Relaxed structures from a DFT study of Ga on N's site in free-standing monolayer h-BN

They can include metastable forms and reference structures, such as a clean host or a free molecule. Learned potentials proposed many of the starting structures, and made any amorphous part.

A slab (B81GaN80), relaxed in HSE06:
162
Lattice="22.4557 0 0 -11.2278 19.4472 0 0 0 16" pbc="T T F"
N 7.498 1.439 6.803
N 9.984 1.439 6.756
N 12.472 1.439 6.756
N 14.958 1.439 6.801
B 8.741 2.162 6.781
B 11.228 2.162 6.758
B 13.715 2.162 6.78
N 8.738 3.604 6.797
N 11.228 3.604 6.772
N 13.719 3.604 6.797
B 9.983 4.326 6.796
B 12.474 4.326 6.796
N 9.982 5.768 6.828
N 12.474 5.768 6.829
B 11.228 6.489 6.844
N -1.247 16.558 6.82
N 1.246 16.558 6.82
B -2.492 17.281 6.82
B 0 17.279 6.799
B 2.492 17.28 6.82
N -2.49 18.722 6.788
N 0 18.721 6.767
N 2.49 18.721 6.788
B -3.734 19.445 6.813
B -1.245 19.444 6.766
B 1.245 19.444 6.766
B 3.734 19.445 6.812
B 5.007 0.001 6.935
B 17.449 0.001 6.932
N 5.02 1.439 6.921
N 17.436 1.439 6.918
B 6.258 2.163 6.863
B 16.198 2.162 6.861
N 6.248 3.603 6.888
N 16.208 3.602 6.887
B 7.491 4.325 6.851
B 14.965 4.325 6.85
N 7.489 5.766 6.879
N 14.967 5.766 6.879
B 6.24 6.483 6.935
B 8.735 6.488 6.866
B 13.721 6.488 6.867
B 16.216 6.483 6.935
N 6.239 7.924 6.947
N 8.734 7.929 6.899
N 11.228 7.931 6.882
N 13.722 7.929 6.899
N 16.217 7.923 6.947
B 7.486 8.647 6.932
B 14.97 8.647 6.932
B 9.981 8.652 6.906
B 12.475 8.652 6.906
N 9.981 10.094 6.942
N 12.475 10.094 6.942
N -1.247 12.231 6.944
N 1.247 12.231 6.944
N 3.742 12.237 6.95
B -4.989 12.962 6.95
B -2.494 12.955 6.928
B 0 12.952 6.922
B 2.494 12.955 6.928
B 4.989 12.962 6.949
N -4.99 14.403 6.931
N -2.494 14.396 6.891
N 0 14.394 6.878
N 2.494 14.396 6.89
N 4.99 14.403 6.93
B -3.741 15.12 6.893
B -1.247 15.116 6.861
B 1.247 15.116 6.861
B 3.741 15.12 6.893
N -6.236 16.568 6.946
N -3.74 16.561 6.86
N 3.74 16.561 6.86
N 6.236 16.568 6.945
B -4.985 17.284 6.888
B 4.985 17.284 6.887
N -4.981 18.724 6.865
N 4.981 18.723 6.863
B 5.001 4.321 6.988
B 17.456 4.321 6.986
N 4.996 5.76 6.987
N 17.461 5.759 6.986
B 3.741 6.467 7.041
B 18.715 6.466 7.041
N -3.741 7.909 7.017
N 3.742 7.909 7.017
B -4.988 8.636 6.979
B -2.491 8.624 7.033
B 2.491 8.624 7.033
B 4.988 8.636 6.979
N -4.99 10.079 6.973
N -2.493 10.068 6.998
N 0 10.064 7.01
N 2.494 10.068 6.997
N 4.99 10.079 6.973
N 7.487 10.089 6.952
N 14.969 10.089 6.952
B -6.237 10.805 6.964
B -3.74 10.794 6.975
B -1.246 10.788 6.986
B 1.246 10.788 6.985
B 3.74 10.794 6.974
B 6.237 10.805 6.964
B 8.734 10.813 6.96
B 11.228 10.816 6.96
B 13.722 10.813 6.96
N -6.24 12.248 6.967
N -3.742 12.237 6.95
N 6.24 12.248 6.966
N 8.735 12.257 6.987
N 11.228 12.26 6.998
N 13.721 12.257 6.988
B -7.487 12.975 6.984
B 7.487 12.974 6.983
B 9.981 12.981 7.012
B 12.475 12.981 7.012
N -7.49 14.419 6.996
N 7.49 14.418 6.994
N 9.983 14.427 7.05
B -8.736 15.147 7.041
B -6.236 15.128 6.958
B 6.236 15.128 6.956
B 8.736 15.147 7.04
B -7.479 17.293 7.014
B 7.478 17.292 7.011
N -7.471 18.73 7.026
N 7.471 18.729 7.022
B 3.791 2.163 7.08
B 18.665 2.162 7.075
N 3.763 3.598 7.102
N 18.694 3.598 7.099
N -2.495 5.736 7.124
N 2.496 5.737 7.124
B -1.244 6.449 7.143
B 1.244 6.449 7.143
N -1.245 7.895 7.08
N 1.246 7.895 7.079
B 0 8.62 7.06
N 12.473 14.427 7.051
B 11.228 15.152 7.08
N -8.739 16.594 7.076
N 8.739 16.594 7.073
N 11.228 16.603 7.138
B 9.984 17.326 7.148
B 2.533 0.015 7.187
B 19.923 0.013 7.181
B 2.5 4.294 7.207
B 19.957 4.293 7.205
N 0 5.713 7.213
B -9.984 17.327 7.15
N -9.987 18.79 7.235
N 9.986 18.789 7.231
B -0.001 0.077 7.308
N 2.579 1.435 7.275
N 19.878 1.434 7.266
N -1.266 3.555 7.42
N 1.268 3.556 7.423
B 0.001 4.267 7.373
B 1.423 2.123 7.739
B 21.034 2.121 7.729
Ga -0.003 1.703 9.244

A slab (B81GaN80), relaxed in HSE06:
162
Lattice="22.4557 0 0 -11.2278 19.4472 0 0 0 16" pbc="T T F"
N 6.218 16.553 6.726
B 4.971 17.275 6.727
B 7.462 17.27 6.746
N 4.969 18.717 6.725
N 7.449 18.706 6.728
B 6.212 19.436 6.746
N 12.476 1.439 6.839
N 14.968 1.435 6.811
N 17.46 1.427 6.818
B 13.724 2.159 6.848
N 6.236 12.246 6.839
B 4.982 12.957 6.828
B 7.484 12.967 6.848
N 4.977 14.396 6.784
N 7.479 14.406 6.812
B 3.727 15.115 6.792
B 6.224 15.115 6.768
N 3.724 16.555 6.757
N 8.719 16.568 6.818
B 2.478 17.278 6.792
N 2.48 18.72 6.784
B 1.237 19.444 6.828
B 3.727 19.441 6.768
B 8.678 19.415 6.831
B 9.972 0 6.914
N 9.984 1.442 6.898
N 19.945 1.397 6.92
B 18.71 2.135 6.935
B 8.742 2.166 6.933
B 11.232 2.162 6.873
B 16.218 2.152 6.859
N 8.75 3.608 6.921
N 11.241 3.604 6.889
N 13.736 3.6 6.9
B 9.996 4.328 6.907
B 12.489 4.324 6.914
N 7.506 5.774 6.934
N 9.998 5.77 6.919
B 8.751 6.493 6.922
B 11.245 6.49 6.95
N 6.252 7.934 6.92
N 8.749 7.934 6.919
B 5 8.648 6.932
B 7.499 8.653 6.907
B 9.995 8.654 6.949
N 4.993 10.086 6.897
N 7.494 10.094 6.889
B 3.739 10.797 6.914
B 6.241 10.807 6.873
B 8.742 10.815 6.913
N 3.734 12.237 6.872
N 8.738 12.256 6.9
B 2.483 12.954 6.896
N 2.48 14.395 6.851
B 1.232 15.116 6.888
B 8.725 15.13 6.86
N 1.231 16.558 6.851
B -0.015 17.281 6.896
B 9.957 17.297 6.936
N -0.011 18.723 6.871
N 9.935 18.735 6.92
B 7.477 0.007 7.027
N 7.495 1.447 6.989
B 6.257 2.174 7.042
N 6.264 3.614 7.014
N 16.235 3.589 6.958
B 7.507 4.333 6.952
B 14.987 4.315 6.964
N 5.015 5.778 7.013
N 12.492 5.765 6.957
N 14.988 5.755 7.036
B 3.764 6.492 7.041
B 6.258 6.495 6.952
B 13.74 6.482 7.021
N 3.753 7.928 6.988
N 11.243 7.932 6.977
B 2.497 8.632 7.027
B 12.489 8.651 7.039
N 2.492 10.074 6.981
N 9.991 10.097 6.957
B 1.242 10.79 7.019
B 11.236 10.819 7.02
N 1.237 12.232 6.974
N 11.231 12.263 7.036
B -0.011 12.954 7.015
B 9.983 12.982 6.964
N -0.015 14.397 6.97
N 9.979 14.426 6.959
B -1.262 15.121 7.014
N -1.263 16.563 6.973
B -2.51 17.288 7.019
N -2.505 18.729 6.981
N 5.013 1.459 7.14
N 18.742 3.561 7.1
B 5.025 4.341 7.08
B 17.49 4.296 7.071
N 2.523 5.772 7.14
B 16.238 6.467 7.119
N 1.252 7.903 7.115
N 13.737 7.925 7.07
B 0.004 8.619 7.145
B 14.984 8.642 7.138
N -0.003 10.064 7.101
N 12.484 10.095 7.07
B -1.25 10.788 7.135
B 13.728 10.816 7.138
N -1.256 12.233 7.099
B -2.504 12.96 7.134
B 12.472 12.99 7.119
N -2.509 14.404 7.099
B -3.757 15.131 7.135
B 11.218 15.16 7.071
N -3.761 16.574 7.101
N 11.207 16.611 7.101
B -5.009 17.301 7.146
N -5.005 18.741 7.116
B 4.977 0.023 7.184
N 3.793 3.63 7.233
N 17.487 5.734 7.151
B -3.711 6.433 7.22
B 1.261 6.459 7.184
N -3.725 7.885 7.23
N -1.237 7.884 7.211
N 16.232 7.91 7.167
B -4.974 8.623 7.211
B -2.483 8.614 7.217
N -4.986 10.071 7.224
N -2.493 10.062 7.197
N 14.975 10.086 7.173
B -6.234 10.806 7.211
B -3.74 10.794 7.21
N -3.75 12.24 7.196
N -6.246 12.254 7.224
N 13.719 12.263 7.167
B -7.495 12.989 7.211
B -4.998 12.972 7.21
N -7.509 14.439 7.23
N -5.008 14.417 7.197
N 12.462 14.438 7.151
B -8.759 15.177 7.22
B -6.257 15.15 7.217
N -6.266 16.595 7.211
B 22.281 0.106 7.271
B 21.213 1.957 7.271
B 3.79 2.194 7.291
B -2.44 4.226 7.254
B 2.548 4.346 7.291
N -2.46 5.686 7.269
N 0.021 5.71 7.28
B -1.225 6.434 7.256
N -8.781 16.635 7.269
B -7.516 17.33 7.257
B -10.035 17.382 7.255
N -7.52 18.771 7.28
B 2.471 0.076 7.426
N -1.175 3.447 7.375
B 0.054 4.262 7.426
N -10.077 18.867 7.375
N 2.567 1.499 7.558
N 1.334 3.635 7.558
B 1.43 2.266 8.001
Ga -0.052 1.411 9.275

A slab (B81GaN80, charge +1, net moment 1 μB), relaxed in HSE06:
162
Lattice="22.4557 0 0 -11.2278 19.4472 0 0 0 16" pbc="T T F"
B 0.001 0.032 6.52
B 2.498 0.008 6.536
B 12.479 0.011 6.532
B 14.975 0.012 6.523
B 17.469 0.012 6.518
B 19.958 0.007 6.517
N 2.448 1.447 6.533
N 20.009 1.446 6.519
N 12.48 1.452 6.538
N 14.982 1.452 6.527
N 17.488 1.452 6.521
B -1.228 2.16 6.518
B 1.23 2.16 6.528
B 3.728 2.174 6.545
B 11.23 2.172 6.547
B 13.728 2.172 6.533
B 16.227 2.172 6.524
B 18.728 2.173 6.52
N -1.219 3.572 6.516
N 1.221 3.573 6.52
N 3.729 3.604 6.532
N 11.229 3.611 6.545
N 13.728 3.611 6.534
N 16.228 3.609 6.526
N 18.729 3.603 6.52
B -2.489 4.318 6.517
B 0.001 4.336 6.516
B 2.491 4.319 6.522
B 4.988 4.331 6.538
B 7.485 4.332 6.55
B 9.982 4.332 6.547
B 12.478 4.332 6.538
B 14.974 4.331 6.529
B 17.469 4.33 6.523
N -2.485 5.752 6.516
N 0.001 5.758 6.512
N 2.487 5.753 6.515
N 4.986 5.765 6.527
N 7.483 5.769 6.537
N 9.981 5.771 6.538
N 12.478 5.771 6.534
N 14.975 5.77 6.529
N 17.473 5.765 6.522
B -3.738 6.485 6.519
B -1.247 6.489 6.513
B 1.25 6.489 6.512
B 3.741 6.485 6.517
B 6.238 6.491 6.528
B 8.734 6.492 6.534
B 11.23 6.492 6.534
B 13.725 6.492 6.53
B 16.22 6.491 6.525
N -3.738 7.923 6.519
N -1.246 7.923 6.511
N 1.248 7.923 6.509
N 3.741 7.923 6.512
N 6.237 7.929 6.52
N 8.733 7.932 6.526
N 11.229 7.932 6.529
N 13.725 7.932 6.529
N 16.221 7.929 6.526
B -4.988 8.649 6.523
B -2.494 8.649 6.515
B 0.001 8.649 6.509
B 2.497 8.65 6.508
B 4.991 8.65 6.513
B 7.487 8.652 6.52
B 9.982 8.653 6.525
B 12.477 8.653 6.528
B 14.972 8.652 6.528
N -4.988 10.09 6.526
N -2.494 10.088 6.516
N 0.002 10.087 6.508
N 2.497 10.088 6.506
N 4.992 10.09 6.509
N 7.487 10.093 6.515
N 9.982 10.094 6.522
N 12.477 10.094 6.527
N 14.972 10.093 6.53
B -6.237 10.812 6.532
B -3.742 10.811 6.522
B -1.246 10.811 6.512
B 1.25 10.811 6.507
B 3.745 10.812 6.507
B 6.24 10.813 6.511
B 8.735 10.814 6.517
B 11.229 10.814 6.524
B 13.724 10.813 6.531
N -6.239 12.256 6.539
N -3.743 12.253 6.526
N -1.246 12.251 6.514
N 1.25 12.252 6.507
N 3.746 12.253 6.506
N 6.242 12.256 6.508
N 8.736 12.258 6.515
N 11.23 12.258 6.524
N 13.723 12.258 6.535
B -7.486 12.976 6.543
B -4.99 12.973 6.539
B -2.494 12.973 6.521
B 0.002 12.973 6.511
B 2.498 12.974 6.507
B 4.994 12.974 6.507
B 7.489 12.977 6.511
B 9.983 12.976 6.518
B 12.476 12.975 6.531
N -2.495 14.415 6.524
N 0.002 14.415 6.514
N 2.499 14.415 6.509
N 4.996 14.417 6.508
N 7.493 14.423 6.51
N 9.985 14.423 6.518
N 12.475 14.423 6.533
B -8.736 15.141 6.547
B -3.741 15.133 6.539
B -1.246 15.135 6.522
B 1.251 15.135 6.513
B 3.747 15.136 6.51
B 6.242 15.136 6.509
B 8.739 15.141 6.513
B 11.229 15.138 6.524
N -3.744 16.577 6.547
N -1.247 16.577 6.529
N 1.251 16.577 6.519
N 3.75 16.579 6.513
N 6.247 16.581 6.511
N 8.746 16.593 6.513
N 11.229 16.593 6.522
B -9.989 17.308 6.531
B -2.492 17.295 6.546
B 0.003 17.297 6.528
B 2.499 17.297 6.518
B 4.995 17.298 6.514
B 7.49 17.297 6.513
B 9.99 17.307 6.516
N 0.002 18.738 6.535
N 2.501 18.739 6.524
N 5.001 18.741 6.518
N 7.499 18.744 6.516
N -10.001 18.78 6.522
N 10.002 18.78 6.517
B 4.981 0.017 6.628
B 7.491 0.013 6.599
B 9.984 0.011 6.551
N 4.968 1.455 6.574
N 7.477 1.451 6.595
N 9.979 1.451 6.559
B 6.229 2.173 6.575
B 8.733 2.172 6.57
N 6.23 3.609 6.554
N 8.73 3.61 6.557
N -7.49 14.423 6.556
N -4.993 14.417 6.552
B -6.239 15.134 6.571
N -8.743 16.594 6.55
N -6.244 16.582 6.603
B -7.49 17.298 6.577
B -4.987 17.29 6.599
N -7.5 18.744 6.569
N -2.497 18.738 6.562
N -4.997 18.74 6.653
Ga -5.276 18.595 9.494

A slab (B81GaN80, charge -1, net moment 1 μB), relaxed in HSE06:
162
Lattice="22.4557 0 0 -11.2278 19.4472 0 0 0 16" pbc="T T F"
B 11.228 6.481 6.748
N 11.228 7.923 6.744
B 9.979 8.644 6.748
B 12.477 8.644 6.748
B 9.978 -0.001 6.81
B 12.478 -0.001 6.809
N 9.98 1.439 6.795
N 12.476 1.439 6.794
B 8.729 2.158 6.816
B 11.228 2.159 6.782
B 13.727 2.158 6.815
N 8.731 3.6 6.796
N 11.228 3.6 6.764
N 13.725 3.6 6.795
B 7.479 4.318 6.833
B 9.978 4.319 6.768
B 12.478 4.319 6.768
B 14.977 4.318 6.831
N 7.483 5.761 6.804
N 9.98 5.761 6.754
N 12.476 5.761 6.754
N 14.973 5.761 6.803
B 6.232 6.479 6.835
B 8.729 6.48 6.768
B 13.727 6.48 6.767
B 16.224 6.479 6.833
N 6.236 7.922 6.8
N 8.732 7.923 6.754
N 13.724 7.923 6.754
N 16.22 7.922 6.798
B -4.986 8.641 6.82
B 4.986 8.641 6.822
B 7.482 8.643 6.771
B 14.974 8.643 6.769
N -4.988 10.084 6.799
N -2.493 10.081 6.839
N 2.493 10.081 6.841
N 4.989 10.084 6.801
N 7.484 10.084 6.767
N 9.98 10.085 6.753
N 12.476 10.085 6.752
N 14.972 10.084 6.766
B -6.236 10.805 6.785
B -3.74 10.802 6.814
B -1.246 10.801 6.839
B 1.247 10.801 6.839
B 3.74 10.802 6.815
B 6.236 10.805 6.786
B 8.732 10.807 6.768
B 11.228 10.808 6.765
B 13.724 10.807 6.767
N -6.237 12.246 6.797
N -3.742 12.245 6.807
N -1.247 12.244 6.814
N 1.247 12.244 6.814
N 3.742 12.245 6.808
N 6.237 12.246 6.798
N 8.732 12.247 6.795
N 11.228 12.247 6.799
N 13.724 12.247 6.794
B -7.485 12.97 6.815
B -4.99 12.968 6.812
B -2.495 12.965 6.812
B 0 12.964 6.811
B 2.495 12.965 6.812
B 4.99 12.968 6.812
B 7.485 12.97 6.816
B 9.981 12.972 6.828
B 12.475 12.972 6.828
N -4.991 14.408 6.835
N -2.495 14.406 6.814
N 0 14.405 6.805
N 2.496 14.406 6.814
N 4.991 14.408 6.836
B -3.745 15.128 6.836
B -1.248 15.126 6.811
B 1.248 15.126 6.811
B 3.745 15.128 6.836
N -1.248 16.566 6.814
N 1.248 16.566 6.814
B -2.498 17.287 6.836
B 0 17.286 6.811
B 2.498 17.287 6.835
N -2.498 18.727 6.835
N 0 18.726 6.804
N 2.498 18.727 6.834
B 7.477 -0.001 6.88
B 14.979 -0.001 6.878
N 7.484 1.439 6.866
N 14.972 1.439 6.864
B 6.232 2.158 6.937
B 16.224 2.158 6.935
N 6.237 3.6 6.91
N 16.219 3.6 6.908
N 4.989 5.762 6.913
N 17.467 5.762 6.91
B -3.737 6.479 6.94
B 3.737 6.479 6.942
N -3.741 7.922 6.871
N 3.741 7.923 6.873
B -2.49 8.636 6.885
B 0 8.636 6.924
B 2.49 8.636 6.887
N 0 10.081 6.861
N -7.485 14.407 6.864
N 7.485 14.407 6.865
N 9.98 14.407 6.904
N 12.476 14.407 6.904
B -8.733 15.132 6.933
B -6.241 15.133 6.879
B 6.241 15.133 6.879
B 8.733 15.132 6.933
N -6.242 16.571 6.943
N -3.745 16.567 6.857
N 3.745 16.567 6.857
N 6.242 16.571 6.942
B -4.996 17.29 6.917
B 4.996 17.29 6.916
N -4.997 18.728 6.943
N 4.997 18.728 6.942
N 17.461 1.44 7.049
B 4.983 4.317 6.991
B 17.473 4.317 6.988
N -1.245 7.917 6.95
N 1.245 7.917 6.951
B 11.228 15.134 6.983
N -8.73 16.562 7.047
N 8.73 16.562 7.047
B 4.977 0.001 7.064
B 17.479 0.001 7.062
N 4.995 1.44 7.051
N -2.497 5.767 7.055
N 2.497 5.767 7.056
B -1.242 6.471 7.07
B 1.242 6.471 7.07
B -7.493 17.297 7.062
B 7.493 17.297 7.062
B 3.75 2.157 7.24
B 18.706 2.157 7.239
N 3.753 3.607 7.164
N 18.703 3.607 7.162
B -2.496 4.329 7.242
B 2.496 4.329 7.243
N 0 5.751 7.194
N 11.228 16.555 7.156
B -9.974 17.282 7.235
B 9.974 17.282 7.235
N -7.495 18.733 7.187
N 7.495 18.733 7.186
B 2.488 0.004 7.479
B 19.968 0.004 7.479
B 0 4.313 7.484
N 2.548 1.455 7.566
N 19.907 1.455 7.565
N -1.287 3.64 7.567
N 1.287 3.64 7.568
N -9.967 18.673 7.562
N 9.967 18.673 7.562
B 1.444 2.273 8.096
B 21.012 2.273 8.096
B 11.228 19.22 8.092
Ga 0 1.438 9.256

A slab (B81GaN80, charge -1, net moment 1 μB), relaxed in HSE06:
162
Lattice="22.4557 0 0 -11.2278 19.4472 0 0 0 16" pbc="T T F"
Ga -0.091 1.388 6.691
B 1.398 2.248 8.032
N 2.554 1.497 8.506
N 1.326 3.624 8.507
B 2.453 0.082 8.711
B 3.774 2.19 8.745
B 0.05 4.244 8.712
B 2.536 4.334 8.745
N -1.149 3.433 8.834
N 3.793 3.631 8.776
N 0.026 5.708 8.85
N -7.519 18.776 8.849
N -10.077 18.896 8.833
B 4.97 0.026 8.907
N 5.01 1.462 8.913
B -2.407 4.198 8.913
B 5.019 4.338 8.935
N -2.448 5.677 8.898
N 2.524 5.768 8.914
B -3.696 6.42 8.935
B -1.218 6.424 8.896
B 1.26 6.452 8.908
N -3.72 7.88 8.933
N -1.234 7.882 8.938
B -4.967 8.618 8.949
B -2.479 8.608 8.942
N -4.984 10.07 8.946
N -6.246 12.256 8.945
B -7.495 12.998 8.948
N -7.511 14.446 8.932
B -8.763 15.197 8.933
B -6.26 15.157 8.941
N -8.783 16.649 8.896
N -6.267 16.598 8.937
B -7.522 17.341 8.895
B -10.043 17.425 8.912
B 7.473 0.008 9.043
B 22.268 0.235 8.952
B 21.317 1.88 8.952
B 6.25 2.174 8.998
N 6.265 3.616 9.011
N 18.752 3.554 9.025
B 17.509 4.284 9.038
N 17.495 5.729 8.982
N 5.016 5.778 9.012
B 3.76 6.486 8.999
B 16.249 6.461 9.003
N 1.254 7.902 8.981
N 13.74 7.925 9.037
N 16.237 7.908 8.975
B 0.004 8.614 8.977
B 2.496 8.629 9.044
B 14.99 8.641 8.994
N -2.493 10.06 8.963
N -0.003 10.063 9.017
N 12.486 10.098 9.036
N 14.978 10.088 8.974
B -6.232 10.807 8.953
B -3.739 10.791 8.957
B -1.251 10.785 9.002
B 13.731 10.822 8.994
N -3.752 12.239 8.969
N -1.258 12.231 9.031
N 13.719 12.268 8.974
B -4.999 12.974 8.956
B -2.506 12.959 9.009
B 12.472 13.003 9.002
N -5.009 14.418 8.962
N -2.512 14.402 9.031
N 12.462 14.448 8.98
B -3.76 15.132 9.002
B 11.217 15.182 9.036
N -3.762 16.574 9.016
N 11.206 16.624 9.023
B -5.013 17.304 8.975
N -5.005 18.743 8.979
B 9.97 0 9.133
N 7.494 1.449 9.061
N 9.984 1.442 9.14
B 18.734 2.116 9.139
B 8.739 2.166 9.107
N 8.751 3.609 9.115
N 11.242 3.604 9.148
N 13.738 3.597 9.145
N 16.24 3.584 9.112
B 7.505 4.332 9.078
B 9.997 4.328 9.132
B 12.494 4.321 9.134
B 14.996 4.309 9.104
N 7.507 5.775 9.098
N 10 5.771 9.126
N 12.495 5.765 9.106
N 14.993 5.753 9.056
B 6.257 6.494 9.078
B 8.752 6.493 9.119
B 11.248 6.49 9.11
B 13.747 6.48 9.066
N 3.754 7.926 9.062
N 6.253 7.935 9.116
N 8.75 7.936 9.126
N 11.245 7.933 9.094
B 4.998 8.646 9.108
B 7.499 8.654 9.132
B 9.997 8.657 9.11
B 12.493 8.653 9.056
N 2.492 10.072 9.089
N 4.993 10.086 9.141
N 7.495 10.095 9.148
N 9.992 10.099 9.106
B 1.241 10.787 9.071
B 3.738 10.795 9.134
B 8.742 10.82 9.134
B 11.238 10.826 9.066
N 1.235 12.231 9.107
N 8.737 12.26 9.144
N 11.231 12.269 9.055
B -0.013 12.952 9.084
B 9.982 12.993 9.103
N -0.018 14.395 9.114
N 9.977 14.433 9.11
B -1.265 15.12 9.083
N -1.266 16.562 9.106
B -2.513 17.289 9.069
B 9.952 17.327 9.138
N -2.507 18.73 9.087
N 12.475 1.437 9.187
N 14.967 1.431 9.215
N 17.46 1.418 9.223
N 19.948 1.382 9.166
B 16.227 2.143 9.184
B 11.233 2.161 9.16
B 13.728 2.155 9.183
B 6.24 10.808 9.16
N 3.732 12.235 9.169
N 6.234 12.246 9.187
B 2.481 12.952 9.157
B 4.98 12.957 9.199
B 7.483 12.972 9.183
N 2.476 14.392 9.191
N 4.971 14.393 9.235
N 7.475 14.407 9.215
B 1.229 15.115 9.167
B 3.723 15.113 9.232
B 6.22 15.115 9.249
B 8.722 15.142 9.183
N 1.226 16.556 9.191
N 8.711 16.572 9.222
B -0.018 17.281 9.156
B 2.474 17.276 9.232
N -0.014 18.722 9.168
N 2.475 18.717 9.235
N 9.923 18.746 9.166
B 1.235 19.442 9.198
B 3.725 19.437 9.25
B 8.671 19.411 9.236
N 6.207 16.547 9.289
N 3.717 16.551 9.26
B 4.965 17.272 9.286
B 7.455 17.27 9.281
N 4.958 18.71 9.29
N 7.43 18.695 9.309
B 6.209 19.429 9.281

A slab (B81GaN80, charge -2), relaxed in HSE06:
162
Lattice="22.4557 0 0 -11.2278 19.4472 0 0 0 16" pbc="T T F"
N 11.228 3.6 6.748
N 9.979 5.762 6.748
N 12.476 5.762 6.749
B 11.228 6.481 6.742
N 8.731 7.923 6.747
N 11.228 7.924 6.736
N 13.725 7.923 6.749
B 9.979 8.645 6.741
B 12.477 8.645 6.742
N 7.484 10.085 6.744
N 9.98 10.086 6.746
N 12.476 10.086 6.747
N 14.972 10.085 6.747
B -6.235 10.806 6.75
B 3.739 10.803 6.749
B 6.235 10.806 6.747
N -3.742 12.246 6.733
N -1.247 12.244 6.725
N 1.247 12.244 6.724
N 3.742 12.246 6.731
B -4.99 12.969 6.75
B -2.495 12.966 6.726
B 0 12.964 6.718
B 2.495 12.966 6.725
B 4.99 12.969 6.748
N -2.495 14.407 6.724
N 0 14.406 6.709
N 2.496 14.407 6.723
B -1.248 15.127 6.718
B 1.248 15.127 6.718
N -1.248 16.567 6.724
N 1.248 16.567 6.724
B 0 17.287 6.726
N 0 18.727 6.733
B 7.475 -0.001 6.828
B 9.977 -0.001 6.75
B 12.479 -0.001 6.751
B 14.981 -0.001 6.83
N 7.483 1.439 6.833
N 9.979 1.44 6.754
N 12.477 1.44 6.755
N 14.973 1.44 6.835
B 8.727 2.158 6.788
B 11.228 2.158 6.75
B 13.729 2.158 6.79
N 8.731 3.6 6.782
N 13.725 3.6 6.784
B 7.476 4.317 6.826
B 9.977 4.319 6.757
B 12.479 4.319 6.758
B 14.98 4.317 6.829
N 7.483 5.761 6.8
N 14.973 5.761 6.803
B 6.229 6.478 6.826
B 8.728 6.48 6.763
B 13.728 6.48 6.765
B 16.227 6.478 6.829
N -3.74 7.922 6.836
N 3.74 7.922 6.833
N 6.235 7.923 6.781
N 16.221 7.923 6.784
B -4.984 8.64 6.79
B -2.489 8.636 6.831
B 2.489 8.636 6.829
B 4.984 8.64 6.787
B 7.481 8.643 6.755
B 14.975 8.643 6.758
N -4.988 10.084 6.755
N -2.493 10.082 6.77
N 0 10.082 6.781
N 2.493 10.082 6.768
N 4.988 10.084 6.752
B -3.739 10.803 6.751
B -1.246 10.801 6.758
B 1.246 10.801 6.757
B 8.731 10.809 6.754
B 11.228 10.81 6.762
B 13.725 10.809 6.756
N -6.237 12.247 6.753
N 6.237 12.247 6.751
N 8.732 12.248 6.779
N 11.228 12.248 6.798
N 13.724 12.248 6.781
B -7.485 12.973 6.787
B 7.485 12.973 6.785
B 9.98 12.976 6.824
B 12.475 12.976 6.824
N -7.485 14.409 6.832
N -4.991 14.409 6.768
N 4.991 14.409 6.767
N 7.485 14.409 6.831
B -6.241 15.136 6.828
B -3.745 15.129 6.757
B 3.745 15.129 6.756
B 6.242 15.136 6.827
N -3.745 16.568 6.779
N 3.745 16.568 6.779
B -2.499 17.288 6.757
B 2.499 17.288 6.757
N -2.498 18.727 6.768
N 2.498 18.727 6.769
B 6.226 2.157 6.917
B 16.229 2.157 6.919
N 6.236 3.6 6.902
N 16.219 3.601 6.905
N 4.988 5.762 6.902
N 17.468 5.762 6.905
B -3.733 6.476 6.92
B 3.733 6.476 6.917
N -1.245 7.919 6.891
N 1.245 7.918 6.89
B 0 8.636 6.855
N 9.98 14.408 6.9
N 12.476 14.408 6.9
B -8.734 15.138 6.915
B 8.734 15.138 6.915
N -6.241 16.572 6.887
N 6.241 16.572 6.887
B -4.997 17.291 6.853
B 4.997 17.291 6.853
N -4.996 18.728 6.888
N 4.996 18.728 6.889
B 4.974 0.002 7.019
B 17.481 0.002 7.02
N 4.993 1.44 7.022
N 17.463 1.44 7.024
B 4.977 4.315 6.985
B 17.479 4.315 6.987
N -2.495 5.765 7.025
N 2.495 5.765 7.023
B -1.24 6.469 7.022
B 1.241 6.469 7.021
B 11.228 15.141 6.983
N -8.73 16.565 7.021
N 8.731 16.565 7.021
B -7.494 17.3 7.019
B 7.494 17.3 7.019
N 0 5.754 7.137
N 11.228 16.557 7.149
N -7.493 18.732 7.134
N 7.493 18.732 7.135
B 3.736 2.153 7.213
B 18.72 2.153 7.214
N 3.751 3.607 7.151
N 18.705 3.607 7.153
B -2.485 4.321 7.215
B 2.485 4.321 7.214
B -9.976 17.297 7.212
B 9.977 17.297 7.212
B 2.482 0.008 7.415
B 19.974 0.008 7.416
B 0 4.306 7.417
N 2.536 1.452 7.505
N 19.921 1.451 7.505
N -1.277 3.632 7.506
N 1.277 3.632 7.506
N -9.969 18.687 7.504
N 9.969 18.687 7.504
B 1.394 2.246 8.043
B 21.062 2.245 8.043
B 11.228 19.279 8.042
Ga 0.001 1.44 9.291
